Relaxed surfaces of MoSi2 (I4/mmm)

Miller indices refer to the conventional cell with roughly a = 3.2 Å, c = 7.8 Å. A slab's termination, or an adsorbate's site, needn't be the most stable one. Unless it was free, the lattice is the bulk crystal's, which may come from another functional.

A (110) slab (7 Mo and 14 Si atoms), relaxed in r2SCAN:
21
Lattice="4.5175 0 0 -2.2484 3.9182 0 0 0 28.1636" pbc="T T F"
Si 2.231 1.324 7.302
Si 0.039 2.594 7.302
Mo 0 0 7.381
Si 3.407 0.643 9.534
Si -1.138 3.275 9.534
Mo 1.135 1.959 9.575
Mo 0 0 11.823
Si 2.254 1.311 11.817
Si 0.015 2.608 11.817
Si 3.4 0.647 14.082
Mo 1.135 1.959 14.082
Si -1.131 3.271 14.082
Mo 0 0 16.34
Si 2.254 1.311 16.347
Si 0.015 2.608 16.347
Si 3.407 0.643 18.629
Mo 1.135 1.959 18.589
Si -1.138 3.275 18.629
Mo 0 0 20.783
Si 2.231 1.324 20.862
Si 0.039 2.594 20.862

A (101) slab (5 Mo and 10 Si atoms), relaxed in r2SCAN:
15
Lattice="3.2017 0 0 -1.6008 4.2243 0 0 0 28.4185" pbc="T T F"
Si 1.601 0.492 7.459
Mo 1.601 2.955 8.355
Si 0 1.19 9.254
Si 0 3.59 10.235
Mo 1.601 1.785 11.266
Si 1.601 4.208 12.236
Si 0 2.383 13.215
Mo 1.601 0.584 14.209
Si 1.601 3.01 15.203
Si 0 1.185 16.182
Mo 0 3.608 17.153
Si 1.601 1.804 18.183
Si 1.601 4.203 19.164
Mo 0 2.438 20.063
Si 1.601 0.677 20.959

A (001) slab (4 Mo and 8 Si atoms), relaxed in r2SCAN:
12
Lattice="3.2017 0 0 0 3.2017 0 0 0 28.8831" pbc="T T F"
Si 0 0 7.39
Mo 1.601 1.601 8.604
Si 0 0 9.881
Si 1.601 1.601 11.179
Mo 0 0 12.485
Si 1.601 1.601 13.769
Si 0 0 15.114
Mo 1.601 1.601 16.398
Si 0 0 17.704
Si 1.601 1.601 19.002
Mo 0 0 20.279
Si 1.601 1.601 21.493

A (103) slab (8 Mo and 16 Si atoms), relaxed in r2SCAN:
24
Lattice="3.2017 0 0 -1.6008 6.1925 0 0 0 28.7524" pbc="T T F"
Si 1.6 5.389 7.281
Mo 1.601 1.232 7.39
Si 0 3.187 7.366
Si 0 0.798 9.295
Si 1.601 2.846 9.324
Mo 0 4.905 9.306
Si 1.601 0.379 11.347
Si 1.601 4.494 11.323
Mo 0 2.438 11.358
Si 1.601 2.024 13.352
Si 0 4.103 13.375
Mo 1.601 6.158 13.363
Si 0 1.625 15.4
Mo 1.601 3.683 15.39
Si 0 5.739 15.378
Mo 1.601 1.211 17.395
Si 0 3.27 17.405
Si 1.601 5.348 17.43
Si 0 0.803 19.428
Mo 0 4.936 19.446
Si 1.601 2.851 19.458
Si 1.601 0.462 21.387
Mo 0 2.417 21.363
Si 1.601 4.453 21.471
